Relaxed structures from a DFT study of W on Al's site in AlN (P63mc)

They can include metastable forms and reference structures, such as a clean host or a free molecule. Learned potentials proposed many of the starting structures, and made any amorphous part.

A periodic cell (Al149N150W, charge +3), relaxed in HSE06:
300
Lattice="15.5237 0 0 -7.7618 13.4439 0 0 0 14.9044" pbc="T T T"
Al 9.229 1.861 0.02
Al 12.502 1.861 0.02
Al 10.866 4.5 0.001
Al 1.535 9.752 0.02
Al 4.673 9.752 0.02
Al -1.569 9.85 0.001
Al 7.777 9.85 0.001
Al -0.102 12.587 0.02
Al 6.31 12.587 0.02
N 3.104 12.548 1.806
N -0.005 1.791 1.892
N 3.104 1.793 1.891
N 6.213 1.791 1.892
N 9.313 1.791 1.89
N 12.418 1.791 1.89
N -1.552 4.481 1.891
N 1.552 4.482 1.891
N 4.656 4.482 1.891
N 7.761 4.481 1.891
N 10.866 4.478 1.895
N -3.105 7.17 1.893
N 0.001 7.171 1.891
N 3.104 7.175 1.892
N 6.208 7.171 1.891
N 9.313 7.17 1.893
N -4.658 9.86 1.893
N -1.55 9.861 1.895
N 1.554 9.86 1.89
N 4.654 9.86 1.89
N 7.758 9.861 1.895
N -6.211 12.549 1.891
N -3.105 12.549 1.891
N 0.001 12.549 1.89
N 6.207 12.549 1.89
Al 1.557 0.899 2.485
Al 4.651 0.899 2.485
Al 7.746 0.906 2.506
Al 13.986 0.906 2.506
Al 10.866 0.995 2.53
Al 0.004 3.589 2.485
Al 3.104 3.585 2.483
Al 6.205 3.589 2.485
Al 9.308 3.61 2.496
Al 12.424 3.61 2.496
Al -1.555 6.275 2.485
Al 1.551 6.269 2.485
Al 4.658 6.269 2.485
Al 7.763 6.275 2.485
Al 10.866 6.281 2.485
Al -0.019 8.946 2.496
Al 3.104 8.945 2.506
Al 6.228 8.946 2.496
Al -3.111 8.96 2.485
Al 9.319 8.96 2.485
Al -4.658 11.649 2.485
Al -1.577 11.644 2.496
Al 1.467 11.603 2.53
Al 4.741 11.603 2.53
Al 7.786 11.644 2.496
N 1.55 0.896 4.378
N 4.658 0.896 4.378
N 7.765 0.895 4.388
N 10.866 0.886 4.383
N 13.967 0.895 4.388
N -0.002 3.584 4.378
N 3.104 3.586 4.377
N 6.21 3.584 4.378
N 9.315 3.579 4.383
N 12.417 3.579 4.383
N -1.552 6.274 4.378
N 1.552 6.276 4.378
N 4.656 6.276 4.378
N 7.761 6.274 4.378
N 10.866 6.272 4.378
N -3.104 8.964 4.378
N 0.004 8.967 4.383
N 3.104 8.967 4.388
N 6.204 8.967 4.383
N 9.312 8.964 4.378
N -4.658 11.653 4.378
N -1.547 11.654 4.383
N 1.561 11.657 4.383
N 4.647 11.657 4.383
N 7.755 11.654 4.383
Al 0.007 1.797 4.974
Al 3.104 1.795 4.967
Al 6.201 1.797 4.974
Al 9.305 1.799 4.99
Al 12.427 1.799 4.99
Al -1.549 4.484 4.971
Al 1.553 4.481 4.967
Al 4.655 4.481 4.967
Al 7.757 4.484 4.971
Al 10.866 4.486 4.974
Al -3.106 7.171 4.968
Al -0.001 7.166 4.971
Al 3.104 7.162 4.974
Al 6.209 7.166 4.971
Al 9.314 7.171 4.968
Al 1.551 9.849 4.99
Al 4.657 9.849 4.99
Al -4.658 9.859 4.968
Al -1.557 9.857 4.974
Al 7.765 9.857 4.974
Al 3.104 12.548 5.006
Al -6.206 12.55 4.971
Al -3.109 12.55 4.971
Al -0.01 12.553 4.99
Al 6.218 12.553 4.99
N -0.002 1.792 6.867
N 3.104 1.793 6.863
N 6.21 1.792 6.867
N 9.317 1.79 6.88
N 12.415 1.79 6.88
N -1.553 4.481 6.865
N 1.552 4.482 6.863
N 4.657 4.482 6.863
N 7.761 4.481 6.865
N 10.866 4.481 6.867
N -3.105 7.17 6.863
N 0 7.171 6.865
N 3.104 7.172 6.867
N 6.208 7.171 6.865
N 9.313 7.17 6.863
N -4.658 9.86 6.863
N -1.552 9.86 6.867
N 1.552 9.864 6.88
N 4.656 9.864 6.88
N 7.761 9.86 6.867
N -6.211 12.548 6.865
N -3.105 12.548 6.865
N 0.003 12.547 6.88
N 3.104 12.548 6.894
N 6.205 12.547 6.88
Al 3.104 3.585 7.448
Al -1.555 6.275 7.449
Al 7.763 6.275 7.449
Al 10.866 6.278 7.449
Al -3.109 8.961 7.449
Al 9.317 8.961 7.449
Al -4.658 11.65 7.449
Al 1.555 0.897 7.45
Al 4.653 0.897 7.45
Al 7.754 0.901 7.457
Al 10.866 0.904 7.472
Al 13.977 0.901 7.457
Al 0.002 3.588 7.45
Al 6.207 3.588 7.45
Al 9.312 3.594 7.453
Al 12.419 3.594 7.453
Al 1.551 6.271 7.45
Al 4.657 6.271 7.45
Al -0.008 8.958 7.453
Al 3.104 8.955 7.457
Al 6.216 8.958 7.453
Al -1.561 11.649 7.453
Al 1.546 11.648 7.472
Al 4.663 11.648 7.472
Al 7.769 11.649 7.453
N 1.553 0.896 9.348
N 4.655 0.896 9.348
N 0 3.586 9.348
N 3.104 3.585 9.346
N 6.209 3.586 9.348
N -1.554 6.275 9.347
N 1.551 6.274 9.348
N 4.657 6.274 9.348
N 7.762 6.275 9.347
N 10.866 6.275 9.347
N -3.106 8.962 9.347
N 9.315 8.963 9.347
N -4.658 11.651 9.347
N 7.758 0.899 9.357
N 10.866 0.899 9.385
N 13.974 0.899 9.357
N 9.313 3.589 9.352
N 12.419 3.589 9.352
N -0.004 8.961 9.352
N 3.104 8.959 9.357
N 6.212 8.961 9.352
N -1.557 11.65 9.352
N 1.549 11.65 9.385
N 4.659 11.65 9.385
N 7.765 11.65 9.352
Al 0.011 1.799 9.93
Al 3.104 1.795 9.93
Al 6.198 1.799 9.93
Al 9.297 1.809 9.922
Al 12.435 1.809 9.922
Al -1.548 4.487 9.929
Al 1.554 4.48 9.93
Al 4.654 4.481 9.93
Al 7.756 4.487 9.929
Al 10.866 4.49 9.929
Al -3.106 7.171 9.929
Al -0.003 7.163 9.929
Al 3.104 7.158 9.93
Al 6.211 7.163 9.929
Al 9.315 7.171 9.929
Al 1.546 9.837 9.922
Al 4.662 9.837 9.922
Al -4.658 9.858 9.929
Al -1.56 9.855 9.929
Al 7.768 9.855 9.929
Al -6.203 12.55 9.929
Al -3.113 12.55 9.929
Al 3.104 12.548 9.912
Al -0.022 12.554 9.922
Al 6.231 12.554 9.922
N 0.003 1.795 11.833
N 3.104 1.794 11.83
N 6.205 1.795 11.833
N 9.305 1.799 11.839
N 12.427 1.799 11.839
N -1.55 4.483 11.83
N 1.553 4.481 11.83
N 4.655 4.481 11.83
N 7.759 4.483 11.83
N 10.866 4.483 11.831
N -3.105 7.171 11.829
N 0 7.168 11.83
N 3.104 7.166 11.833
N 6.208 7.168 11.83
N 9.313 7.171 11.829
N 1.551 9.849 11.839
N 4.657 9.849 11.839
N -4.658 9.859 11.829
N -1.554 9.859 11.831
N 7.762 9.859 11.831
N -6.208 12.55 11.83
N -3.108 12.55 11.83
N -0.01 12.553 11.839
N 6.218 12.553 11.839
N 3.104 12.548 11.877
Al 10.866 0.932 12.288
Al 1.521 11.634 12.288
Al 4.687 11.634 12.288
Al 1.559 0.898 12.411
Al 4.65 0.898 12.411
Al 7.743 0.907 12.404
Al 13.989 0.907 12.404
Al 0.004 3.591 12.411
Al 3.104 3.585 12.413
Al 6.204 3.591 12.411
Al 9.31 3.607 12.405
Al 12.422 3.607 12.405
Al -1.556 6.276 12.409
Al 1.549 6.268 12.411
Al 4.659 6.268 12.411
Al 7.764 6.276 12.409
Al 10.866 6.281 12.412
Al -0.018 8.949 12.405
Al 3.104 8.942 12.404
Al 6.226 8.949 12.405
Al -3.111 8.96 12.412
Al 9.319 8.96 12.412
Al -4.658 11.649 12.409
Al -1.574 11.644 12.405
Al 7.782 11.644 12.405
N 1.552 0.893 14.313
N 4.656 0.893 14.313
N 7.761 0.897 14.313
N 10.866 0.888 14.315
N 13.971 0.897 14.313
N -0.004 3.587 14.313
N 3.104 3.586 14.312
N 6.212 3.587 14.313
N 9.317 3.594 14.31
N 12.415 3.594 14.31
N -1.558 6.277 14.31
N 1.549 6.276 14.313
N 4.66 6.276 14.313
N 7.766 6.277 14.31
N 10.866 6.276 14.312
N -3.107 8.962 14.312
N -0.009 8.962 14.31
N 3.104 8.963 14.313
N 6.218 8.962 14.31
N 9.315 8.962 14.312
N -4.658 11.647 14.31
N -1.559 11.645 14.31
N 7.767 11.645 14.31
N 1.559 11.656 14.315
N 4.649 11.656 14.315
W 3.104 12.548 14.848
Al 0.025 1.808 14.902
Al 3.104 1.796 14.9
Al 6.183 1.808 14.902
Al -1.543 4.497 14.9
Al 1.554 4.48 14.9
Al 4.654 4.48 14.9
Al 7.751 4.497 14.9
Al 3.104 7.141 14.902
Al -3.109 7.172 14.9
Al -0.009 7.154 14.9
Al 6.217 7.154 14.9
Al 9.317 7.172 14.9
Al -4.658 9.856 14.9
Al -6.192 12.549 14.9
Al -3.124 12.549 14.9

A periodic cell (Al149N150W, charge +2, net moment 1 μB), relaxed in HSE06:
300
Lattice="15.5237 0 0 -7.7618 13.4439 0 0 0 14.9044" pbc="T T T"
Al 6.188 1.801 -0.001
Al 9.234 1.861 0.028
Al 12.477 1.858 0.015
Al 7.749 4.497 0
Al 10.863 4.499 0.002
Al 3.1 7.148 -0.001
Al 6.216 7.153 0
Al 1.533 9.794 0.014
Al 4.675 9.756 0.027
Al 7.775 9.848 0.002
Al -1.563 9.854 -0.001
Al -0.066 12.565 0.014
Al 6.295 12.566 0.015
N 3.117 12.555 1.831
N -0.004 1.791 1.893
N 3.103 1.792 1.893
N 6.211 1.792 1.895
N 9.312 1.795 1.902
N 12.421 1.797 1.89
N -1.553 4.483 1.894
N 1.551 4.481 1.893
N 4.656 4.481 1.894
N 7.76 4.481 1.896
N 10.865 4.481 1.897
N -3.104 7.171 1.894
N 0.001 7.173 1.894
N 3.104 7.173 1.895
N 6.208 7.17 1.896
N 9.313 7.17 1.895
N -4.656 9.86 1.894
N -1.549 9.861 1.895
N 1.556 9.863 1.893
N 4.658 9.857 1.902
N 7.76 9.859 1.897
N -6.209 12.548 1.894
N -3.102 12.548 1.894
N 6.214 12.548 1.89
N 0.005 12.55 1.893
Al 1.555 0.897 2.485
Al 4.653 0.897 2.485
Al 7.751 0.902 2.501
Al 10.872 0.949 2.509
Al 13.98 0.902 2.498
Al 0.001 3.588 2.485
Al 3.103 3.585 2.483
Al 6.205 3.588 2.486
Al 9.31 3.603 2.497
Al 12.421 3.604 2.494
Al -1.553 6.278 2.485
Al 1.551 6.271 2.485
Al 4.657 6.27 2.486
Al 7.763 6.275 2.487
Al 10.867 6.28 2.485
Al -3.106 8.962 2.484
Al -0.009 8.957 2.491
Al 3.103 8.952 2.501
Al 6.222 8.951 2.497
Al 9.319 8.961 2.485
Al -4.655 11.65 2.485
Al -1.563 11.648 2.491
Al 1.52 11.633 2.498
Al 4.705 11.631 2.508
Al 7.779 11.645 2.494
N 1.55 0.896 4.379
N 4.657 0.897 4.38
N 7.764 0.895 4.389
N 10.867 0.889 4.38
N 13.967 0.895 4.386
N -0.002 3.584 4.379
N 3.104 3.585 4.379
N 6.21 3.585 4.381
N 9.315 3.583 4.387
N 12.418 3.582 4.384
N -1.552 6.275 4.38
N 1.552 6.275 4.38
N 4.656 6.275 4.381
N 7.761 6.274 4.381
N 10.867 6.274 4.38
N -3.103 8.964 4.379
N 0.004 8.967 4.383
N 3.104 8.966 4.389
N 6.207 8.965 4.387
N 9.314 8.964 4.38
N -4.657 11.652 4.38
N -1.547 11.654 4.383
N 1.562 11.658 4.377
N 4.65 11.657 4.38
N 7.758 11.653 4.384
Al 0.004 1.795 4.971
Al 3.104 1.794 4.967
Al 6.204 1.796 4.972
Al 9.31 1.796 4.981
Al 12.423 1.796 4.983
Al -1.55 4.484 4.97
Al 1.553 4.481 4.967
Al 4.655 4.481 4.968
Al 7.758 4.483 4.972
Al 10.867 4.486 4.973
Al -3.105 7.172 4.968
Al 0 7.169 4.969
Al 3.104 7.165 4.972
Al 6.209 7.167 4.972
Al 9.315 7.171 4.969
Al -4.656 9.859 4.968
Al -1.554 9.858 4.971
Al 1.552 9.857 4.98
Al 4.657 9.854 4.981
Al 7.765 9.857 4.973
Al -6.207 12.55 4.97
Al -3.106 12.55 4.969
Al -0.002 12.549 4.98
Al 3.105 12.548 4.994
Al 6.214 12.55 4.983
N -0.002 1.792 6.866
N 3.104 1.793 6.864
N 6.209 1.793 6.866
N 9.318 1.791 6.876
N 12.415 1.791 6.878
N -1.553 4.481 6.865
N 1.552 4.481 6.864
N 4.656 4.481 6.864
N 7.761 4.481 6.866
N 10.867 4.482 6.868
N -3.105 7.171 6.863
N 0.001 7.171 6.864
N 3.104 7.171 6.866
N 6.208 7.17 6.866
N 9.314 7.171 6.864
N -4.657 9.859 6.863
N -1.552 9.86 6.865
N 1.553 9.865 6.875
N 4.657 9.864 6.876
N 7.762 9.859 6.868
N -6.21 12.548 6.865
N -3.104 12.549 6.864
N 0.005 12.546 6.875
N 3.106 12.549 6.888
N 6.205 12.546 6.878
Al 3.104 3.585 7.449
Al -1.553 6.276 7.449
Al 7.763 6.275 7.45
Al -3.106 8.962 7.449
Al -4.657 11.651 7.449
Al 1.554 0.897 7.45
Al 4.654 0.897 7.45
Al 7.757 0.899 7.453
Al 10.866 0.9 7.47
Al 13.975 0.899 7.455
Al 0.001 3.587 7.45
Al 6.207 3.587 7.451
Al 9.313 3.592 7.452
Al 12.419 3.592 7.452
Al 1.551 6.272 7.45
Al 4.657 6.272 7.451
Al 10.867 6.277 7.45
Al -0.004 8.96 7.45
Al 3.104 8.958 7.453
Al 6.214 8.959 7.451
Al 9.317 8.962 7.45
Al -1.557 11.65 7.45
Al 7.767 11.649 7.452
Al 1.55 11.651 7.469
Al 4.659 11.65 7.47
N 1.552 0.896 9.349
N 4.655 0.897 9.348
N -0.001 3.586 9.349
N 3.104 3.585 9.347
N 6.208 3.586 9.349
N 9.313 3.589 9.35
N -1.554 6.275 9.346
N 1.551 6.273 9.348
N 4.657 6.273 9.349
N 7.762 6.275 9.347
N 10.866 6.276 9.348
N -3.105 8.963 9.347
N -0.002 8.962 9.348
N 6.212 8.961 9.35
N 9.315 8.963 9.348
N -4.657 11.651 9.346
N -1.555 11.651 9.348
N 7.758 0.899 9.352
N 10.866 0.896 9.384
N 13.973 0.898 9.355
N 12.419 3.589 9.351
N 3.105 8.959 9.352
N 1.555 11.654 9.382
N 4.656 11.652 9.384
N 7.765 11.65 9.351
Al 0.007 1.797 9.932
Al 3.104 1.794 9.931
Al 6.201 1.797 9.931
Al 9.299 1.806 9.925
Al 12.431 1.806 9.925
Al -1.549 4.487 9.93
Al 1.553 4.481 9.931
Al 4.654 4.48 9.932
Al 7.757 4.486 9.93
Al 10.865 4.488 9.931
Al -3.105 7.172 9.931
Al -0.002 7.166 9.929
Al 3.104 7.161 9.931
Al 6.21 7.164 9.93
Al 9.314 7.171 9.931
Al 1.549 9.842 9.924
Al 4.66 9.84 9.925
Al -4.657 9.858 9.931
Al -1.557 9.857 9.929
Al 7.767 9.855 9.93
Al -6.204 12.549 9.93
Al -3.11 12.549 9.929
Al 3.105 12.549 9.938
Al -0.017 12.554 9.924
Al 6.227 12.553 9.925
N 0.001 1.794 11.834
N 3.103 1.793 11.831
N 6.205 1.795 11.833
N 9.302 1.803 11.834
N 12.427 1.803 11.836
N -1.55 4.484 11.83
N 1.551 4.48 11.831
N 4.654 4.48 11.831
N 7.756 4.484 11.83
N 10.864 4.483 11.832
N -3.105 7.171 11.83
N 0 7.167 11.829
N 3.104 7.166 11.833
N 6.208 7.165 11.83
N 9.313 7.17 11.83
N 1.552 9.845 11.829
N 4.659 9.844 11.834
N -4.657 9.859 11.83
N -1.552 9.859 11.83
N 7.762 9.857 11.832
N -6.206 12.549 11.83
N -3.108 12.55 11.829
N -0.013 12.555 11.829
N 6.222 12.551 11.835
N 3.109 12.551 11.916
Al 10.864 0.947 12.328
Al 1.51 11.628 12.338
Al 4.699 11.624 12.328
Al 1.556 0.897 12.414
Al 4.651 0.897 12.413
Al 7.746 0.904 12.41
Al 13.982 0.903 12.407
Al 0.002 3.589 12.414
Al 3.103 3.585 12.415
Al 6.204 3.589 12.415
Al 9.306 3.606 12.411
Al 12.422 3.607 12.409
Al -1.554 6.277 12.412
Al 1.549 6.269 12.413
Al 4.657 6.268 12.415
Al 7.763 6.275 12.413
Al 10.866 6.28 12.414
Al 3.103 8.946 12.41
Al 6.223 8.946 12.411
Al -3.108 8.961 12.414
Al -0.012 8.951 12.408
Al 9.319 8.96 12.414
Al -4.656 11.649 12.412
Al -1.569 11.648 12.408
Al 7.782 11.644 12.409
N 1.548 0.892 14.314
N 4.653 0.894 14.314
N 7.757 0.895 14.317
N 13.959 0.89 14.315
N 10.834 0.966 14.313
N -0.006 3.584 14.314
N 3.102 3.584 14.314
N 6.209 3.586 14.316
N 9.308 3.604 14.313
N 12.417 3.603 14.31
N -1.555 6.278 14.312
N 1.548 6.272 14.314
N 4.657 6.274 14.316
N 7.765 6.276 14.312
N 10.867 6.278 14.314
N 6.222 8.948 14.313
N -3.105 8.963 14.313
N -0.008 8.959 14.31
N 3.101 8.96 14.317
N 9.317 8.961 14.314
N -4.655 11.648 14.312
N -1.561 11.647 14.31
N 1.518 11.632 14.28
N 4.701 11.589 14.313
N 7.776 11.642 14.31
W 3.144 12.572 14.772
Al 0.013 1.801 14.903
Al 3.102 1.794 14.901
Al -1.545 4.497 14.903
Al 1.551 4.479 14.901
Al 4.652 4.479 14.902
Al -3.107 7.173 14.902
Al -0.006 7.161 14.902
Al 9.316 7.172 14.902
Al -4.656 9.857 14.902
Al -6.193 12.547 14.903
Al -3.116 12.548 14.902

A periodic cell (Al149N150W, charge +1, net moment 2 μB), relaxed in HSE06:
300
Lattice="15.5237 0 0 -7.7618 13.4439 0 0 0 14.9044" pbc="T T T"
Al 0.009 1.798 0
Al 3.104 1.795 -0.001
Al 6.199 1.798 0
Al 9.271 1.85 0.02
Al 12.461 1.85 0.019
Al -1.545 4.494 0.002
Al 1.554 4.48 -0.001
Al 4.654 4.48 -0.001
Al 7.753 4.494 0.002
Al 10.866 4.494 0
Al -3.107 7.171 -0.001
Al -0.007 7.157 0.002
Al 3.104 7.159 0
Al 6.216 7.157 0.002
Al 9.315 7.171 -0.001
Al 1.523 9.794 0.02
Al 4.685 9.794 0.02
Al -4.658 9.858 -0.001
Al -1.564 9.853 0
Al 7.772 9.853 0
Al -6.195 12.549 0.002
Al -3.12 12.549 0.002
Al -0.072 12.556 0.02
Al 6.28 12.556 0.02
N -0.002 1.792 1.897
N 3.104 1.793 1.896
N 6.21 1.792 1.897
N 9.31 1.797 1.901
N 12.422 1.797 1.901
N -1.552 4.482 1.899
N 1.552 4.481 1.896
N 4.656 4.481 1.896
N 7.761 4.482 1.899
N 10.866 4.481 1.898
N -3.105 7.17 1.897
N -0.001 7.169 1.899
N 3.104 7.171 1.897
N 6.209 7.169 1.899
N 9.313 7.17 1.897
N -4.658 9.86 1.897
N -1.553 9.859 1.898
N 1.55 9.854 1.901
N 4.659 9.854 1.901
N 7.761 9.859 1.898
N -6.209 12.548 1.899
N -3.106 12.548 1.899
N -0.006 12.549 1.901
N 3.104 12.548 1.854
N 6.214 12.549 1.901
Al 1.554 0.897 2.486
Al 4.655 0.897 2.486
Al 7.757 0.899 2.495
Al 10.866 0.907 2.482
Al 13.975 0.899 2.495
Al 0.001 3.587 2.486
Al 3.104 3.585 2.484
Al 6.207 3.587 2.486
Al 9.313 3.594 2.493
Al 12.419 3.594 2.493
Al -1.554 6.275 2.487
Al 1.551 6.272 2.486
Al 4.657 6.272 2.486
Al 7.762 6.275 2.487
Al 10.866 6.277 2.485
Al -3.108 8.962 2.485
Al -0.008 8.958 2.493
Al 3.104 8.957 2.495
Al 6.216 8.958 2.493
Al 9.316 8.962 2.485
Al -1.561 11.648 2.493
Al 1.542 11.646 2.482
Al 4.666 11.646 2.482
Al 7.769 11.648 2.493
Al -4.658 11.65 2.487
N 1.551 0.897 4.381
N 4.657 0.897 4.381
N 7.763 0.896 4.388
N 10.866 0.891 4.376
N 13.969 0.896 4.388
N -0.001 3.585 4.381
N 3.104 3.585 4.381
N 6.209 3.585 4.381
N 9.314 3.584 4.387
N 12.418 3.584 4.387
N -1.553 6.274 4.383
N 1.552 6.274 4.381
N 4.656 6.274 4.381
N 7.761 6.274 4.383
N 10.866 6.274 4.381
N -3.105 8.963 4.381
N 0 8.964 4.387
N 3.104 8.965 4.388
N 6.208 8.964 4.387
N 9.313 8.963 4.381
N -4.658 11.652 4.383
N -1.551 11.652 4.387
N 1.557 11.654 4.376
N 4.652 11.654 4.376
N 7.76 11.652 4.387
Al 0.002 1.794 4.97
Al 3.104 1.794 4.968
Al 6.207 1.794 4.97
Al 9.315 1.792 4.974
Al 12.417 1.792 4.974
Al -1.551 4.482 4.97
Al 1.552 4.481 4.968
Al 4.656 4.481 4.968
Al 7.759 4.482 4.97
Al 10.866 4.484 4.971
Al -3.106 7.171 4.968
Al 0 7.169 4.97
Al 3.104 7.168 4.97
Al 6.208 7.169 4.97
Al 9.314 7.171 4.968
Al -4.658 9.859 4.968
Al -1.555 9.858 4.971
Al 1.551 9.861 4.974
Al 4.657 9.861 4.974
Al 7.764 9.858 4.971
Al -6.209 12.549 4.97
Al -3.107 12.549 4.97
Al 0 12.547 4.974
Al 3.104 12.548 4.979
Al 6.208 12.547 4.974
N 0 1.793 6.866
N 3.104 1.793 6.865
N 6.209 1.793 6.866
N 9.318 1.79 6.874
N 12.414 1.79 6.874
N -1.552 4.481 6.866
N 1.552 4.481 6.865
N 4.656 4.481 6.865
N 7.761 4.481 6.866
N 10.866 4.483 6.866
N -3.106 7.17 6.865
N 0 7.17 6.866
N 3.104 7.17 6.866
N 6.208 7.17 6.866
N 9.314 7.17 6.865
N -4.658 9.859 6.865
N -1.554 9.859 6.866
N 1.552 9.864 6.874
N 4.656 9.864 6.874
N 7.762 9.859 6.866
N -6.21 12.549 6.866
N -3.105 12.549 6.866
N 0.004 12.545 6.874
N 3.104 12.548 6.879
N 6.204 12.545 6.874
Al 7.758 0.898 7.45
Al 13.973 0.898 7.45
Al 9.314 3.589 7.449
Al 12.418 3.589 7.449
Al -1.554 6.274 7.449
Al 7.762 6.274 7.449
Al -0.004 8.961 7.449
Al 3.104 8.96 7.45
Al 6.212 8.961 7.449
Al -1.556 11.65 7.449
Al 7.764 11.65 7.449
Al -4.658 11.651 7.45
Al 1.553 0.897 7.451
Al 4.655 0.897 7.451
Al 10.866 0.895 7.467
Al 0.001 3.586 7.451
Al 3.104 3.585 7.451
Al 6.208 3.586 7.451
Al 1.552 6.273 7.451
Al 4.656 6.273 7.451
Al 10.866 6.276 7.451
Al -3.107 8.962 7.451
Al 9.315 8.962 7.451
Al 1.553 11.653 7.467
Al 4.655 11.653 7.467
N 1.552 0.897 9.349
N 4.656 0.897 9.349
N 7.757 0.899 9.347
N 13.974 0.899 9.347
N 0 3.586 9.349
N 3.104 3.585 9.349
N 6.208 3.586 9.349
N 9.314 3.589 9.347
N 12.418 3.589 9.347
N -1.554 6.275 9.347
N 1.552 6.273 9.349
N 4.656 6.273 9.349
N 7.762 6.275 9.347
N 10.866 6.275 9.349
N -3.106 8.962 9.349
N -0.004 8.961 9.347
N 3.104 8.959 9.347
N 6.212 8.961 9.347
N 9.314 8.962 9.349
N -1.556 11.65 9.347
N 7.764 11.65 9.347
N -4.658 11.65 9.347
N 10.866 0.89 9.381
N 1.557 11.655 9.381
N 4.651 11.655 9.381
Al 0.005 1.796 9.933
Al 3.104 1.794 9.934
Al 6.204 1.796 9.933
Al 9.301 1.802 9.926
Al 12.43 1.802 9.926
Al -1.55 4.485 9.931
Al 1.553 4.481 9.934
Al 4.655 4.481 9.934
Al 7.759 4.485 9.931
Al 10.866 4.485 9.932
Al -3.106 7.171 9.933
Al -0.002 7.167 9.931
Al 3.104 7.164 9.933
Al 6.21 7.167 9.931
Al 9.314 7.171 9.933
Al 1.55 9.844 9.926
Al 4.659 9.844 9.926
Al -4.658 9.859 9.933
Al -1.556 9.857 9.932
Al 7.764 9.857 9.932
Al -6.206 12.549 9.931
Al -3.109 12.549 9.931
Al -0.015 12.554 9.926
Al 6.223 12.554 9.926
Al 3.104 12.548 9.965
N 0.002 1.794 11.834
N 3.104 1.794 11.832
N 6.206 1.794 11.834
N 9.299 1.805 11.824
N 12.433 1.805 11.824
N -1.548 4.485 11.829
N 1.553 4.481 11.832
N 4.655 4.481 11.832
N 7.757 4.485 11.829
N 10.866 4.482 11.832
N -3.105 7.17 11.831
N -0.001 7.165 11.829
N 3.104 7.167 11.834
N 6.209 7.165 11.829
N 9.313 7.17 11.831
N 1.548 9.84 11.824
N 4.66 9.84 11.824
N -4.658 9.859 11.831
N -1.554 9.859 11.832
N 7.762 9.859 11.832
N -6.205 12.55 11.829
N -3.11 12.55 11.829
N -0.019 12.555 11.824
N 6.227 12.555 11.824
N 3.104 12.548 11.955
Al 1.555 0.897 12.417
Al 4.653 0.897 12.417
Al 7.753 0.901 12.415
Al 13.979 0.901 12.415
Al 10.866 0.964 12.369
Al 0.002 3.588 12.417
Al 3.104 3.585 12.417
Al 6.206 3.588 12.417
Al 9.307 3.602 12.414
Al 12.425 3.602 12.414
Al -1.554 6.275 12.416
Al 1.551 6.271 12.417
Al 4.658 6.271 12.417
Al 7.762 6.275 12.416
Al 10.866 6.278 12.417
Al -0.011 8.949 12.414
Al 6.22 8.949 12.414
Al -3.108 8.961 12.417
Al 3.104 8.953 12.415
Al 9.317 8.961 12.417
Al -1.571 11.649 12.414
Al 1.494 11.618 12.369
Al 4.715 11.618 12.369
Al 7.779 11.649 12.414
Al -4.658 11.651 12.416
N 1.552 0.896 14.317
N 4.656 0.896 14.317
N 7.765 0.894 14.319
N 13.967 0.894 14.319
N 10.866 1.033 14.287
N -0.001 3.586 14.317
N 3.104 3.585 14.316
N 6.209 3.586 14.317
N 9.305 3.61 14.313
N 12.426 3.61 14.313
N -1.555 6.275 14.314
N 1.551 6.274 14.317
N 4.658 6.274 14.317
N 7.764 6.275 14.314
N 10.866 6.278 14.315
N -0.018 8.944 14.313
N 6.226 8.943 14.313
N -3.109 8.961 14.315
N 3.104 8.967 14.319
N 9.317 8.961 14.315
N -4.658 11.649 14.314
N -1.578 11.646 14.313
N 1.433 11.583 14.287
N 4.775 11.583 14.287
N 7.787 11.646 14.313
W 3.104 12.548 14.675
